Relaxed surfaces of RbNi4As3 (P4/mmm)

Miller indices refer to the conventional cell with roughly a = 3.7 Å, c = 10.1 Å. A slab's termination, or an adsorbate's site, needn't be the most stable one. Unless it was free, the lattice is the bulk crystal's, which may come from another functional.

A (001) slab (12 As, 16 Ni and 4 Rb atoms), relaxed in PBEsol:
32
Lattice="5.2995 0 0 0 5.2995 0 0 0 35.9448" pbc="T T F"
Rb 0 0 8.277
As 2.65 0 10.188
As 0 2.65 10.188
Ni 1.324 1.324 11.564
Ni 3.976 1.324 11.564
Ni 1.324 3.976 11.564
Ni 3.976 3.976 11.564
As 0 0 12.973
As 2.65 2.65 12.965
Ni 1.326 1.326 14.372
Ni 3.974 1.326 14.372
Ni 1.326 3.974 14.372
Ni 3.974 3.974 14.372
As 2.65 0 15.743
As 0 2.65 15.743
Rb 0 0 17.971
Rb 2.65 2.65 17.974
As 2.65 0 20.201
As 0 2.65 20.201
Ni 1.324 1.324 21.573
Ni 3.976 1.324 21.573
Ni 1.324 3.976 21.573
Ni 3.976 3.976 21.573
As 0 0 22.98
As 2.65 2.65 22.971
Ni 1.326 1.326 24.38
Ni 3.974 1.326 24.38
Ni 1.326 3.974 24.38
Ni 3.974 3.974 24.38
As 2.65 0 25.757
As 0 2.65 25.757
Rb 2.65 2.65 27.668

A (001) slab (6 As, 8 Ni and 2 Rb atoms), relaxed in PBEsol with the first 6 atoms held:
16
Lattice="3.7473 0 0 0 3.7473 0 0 0 33.7082" pbc="T T F"
As 0 0 12.961
Ni 1.874 0 14.366
Ni 0 1.874 14.366
As 1.874 1.874 15.736
Rb 0 0 17.972
As 1.874 1.874 20.209
Rb 0 0 8.28
As 1.874 1.874 10.201
Ni 1.874 0 11.565
Ni 0 1.874 11.565
Ni 1.874 0 21.585
Ni 0 1.874 21.585
As 0 0 23.013
Ni 1.874 0 24.429
Ni 0 1.874 24.429
As 1.874 1.874 25.825

A (102) slab (12 As, 16 Ni and 4 Rb atoms), relaxed in PBEsol:
32
Lattice="3.7473 0 0 0 12.5147 0 0 0 26.5853" pbc="T T F"
Ni 0 6.259 8.437
Rb 0 10.392 8.553
As 1.874 0.737 8.653
As 1.874 7.441 8.759
As 0 4.025 9.02
Ni 0 1.667 9.434
Ni 1.874 5.351 9.791
Ni 1.874 2.966 10.193
Ni 1.874 0.625 10.991
Ni 0 4.127 11.376
As 1.874 10.922 11.496
Rb 0 8.053 11.639
As 0 1.79 11.829
As 1.874 5.2 12.099
Ni 0 11.991 12.389
Ni 1.874 2.938 12.767
Ni 1.874 10.871 13.818
Ni 0 1.818 14.196
As 1.874 8.608 14.487
As 0 12.019 14.757
Rb 0 5.755 14.946
As 1.874 2.886 15.089
Ni 0 9.682 15.209
Ni 1.874 0.669 15.594
Ni 1.874 10.842 16.393
Ni 1.874 8.457 16.795
Ni 0 12.142 17.152
As 0 9.784 17.565
As 1.874 6.368 17.826
As 1.874 0.557 17.932
Rb 0 3.417 18.033
Ni 0 7.55 18.148
